Relaxed structures from a DFT study of the gas-phase ligand exchange Al(N(CH3)2)3 + BH3 → AlH(N(CH3)2)2 + BH2N(CH3)2

They can include metastable forms and fragments. Learned potentials proposed many of the starting structures.

A free molecule (1 B, 2 C, 8 H and 1 N atoms, singlet), relaxed in ωB97X-D3(BJ):
12
pbc="F F F"
B 1.058 -1.167 -0.174
H 2.011 -0.99 -0.883
H 0.885 -2.204 0.407
N 0.132 -0.145 -0.022
C -1.055 -0.257 0.812
H -1.09 -1.249 1.281
H -1.051 0.511 1.606
H -1.971 -0.116 0.212
C 0.249 1.147 -0.68
H -0.623 1.336 -1.331
H 0.297 1.962 0.064
H 1.159 1.173 -1.292

The products' complex (1 Al, 1 B, 6 C, 21 H and 3 N atoms, singlet), relaxed in ωB97X-D3(BJ):
32
pbc="F F F"
Al 0.019 0.783 0.457
C -2.769 0.1 0.388
H -2.616 0.007 1.471
H -3.533 -0.636 0.085
H -3.145 1.115 0.184
N -1.51 -0.141 -0.336
C -1.74 0.019 -1.777
H -2.15 1.02 -1.992
H -0.8 -0.097 -2.327
H -2.453 -0.74 -2.142
C 1.634 -1.634 0.923
H 2.365 -1.192 1.62
H 1.594 -2.723 1.097
H 1.982 -1.46 -0.101
N 0.309 -1.032 1.12
C -0.102 -1.206 2.522
H 0.624 -0.73 3.201
H -1.082 -0.744 2.698
H -0.179 -2.278 2.77
C 1.793 2.728 -0.574
H 1.594 3.345 -1.474
H 1.352 3.249 0.29
H 2.893 2.711 -0.431
N 1.244 1.392 -0.702
C 1.803 0.685 -1.832
H 2.904 0.575 -1.749
H 1.605 1.209 -2.79
H 1.379 -0.328 -1.919
B -0.796 -1.525 0.062
H -0.414 1.789 1.613
H -1.578 -2.308 0.56
H -0.224 -1.955 -0.917

An intermediate (1 Al, 1 B, 6 C, 21 H and 3 N atoms, singlet), relaxed in ωB97X-D3(BJ):
32
pbc="F F F"
Al 0.045 -0.156 -0.254
C -0.583 -0.389 2.543
H -0.411 0.632 2.918
H -1.251 -0.921 3.24
H 0.379 -0.916 2.509
N -1.18 -0.345 1.198
C -2.438 0.414 1.215
H -3.176 -0.092 1.861
H -2.854 0.473 0.202
H -2.272 1.434 1.598
C 2.802 0.428 -0.313
H 3.51 0.008 -1.057
H 2.364 1.34 -0.748
H 3.403 0.732 0.569
N 1.764 -0.52 0.038
C 2.297 -1.743 0.597
H 1.493 -2.462 0.815
H 2.853 -1.562 1.54
H 3.003 -2.238 -0.1
C -1.208 2.198 -1.473
H -2.094 2.096 -2.134
H -1.574 2.388 -0.454
H -0.668 3.109 -1.797
N -0.35 1.036 -1.517
C 0.26 0.858 -2.822
H -0.495 0.691 -3.616
H 0.86 1.741 -3.121
H 0.938 -0.012 -2.822
B -1.366 -1.799 0.536
H -2.497 -1.981 0.165
H -0.893 -2.666 1.227
H -0.659 -1.774 -0.543
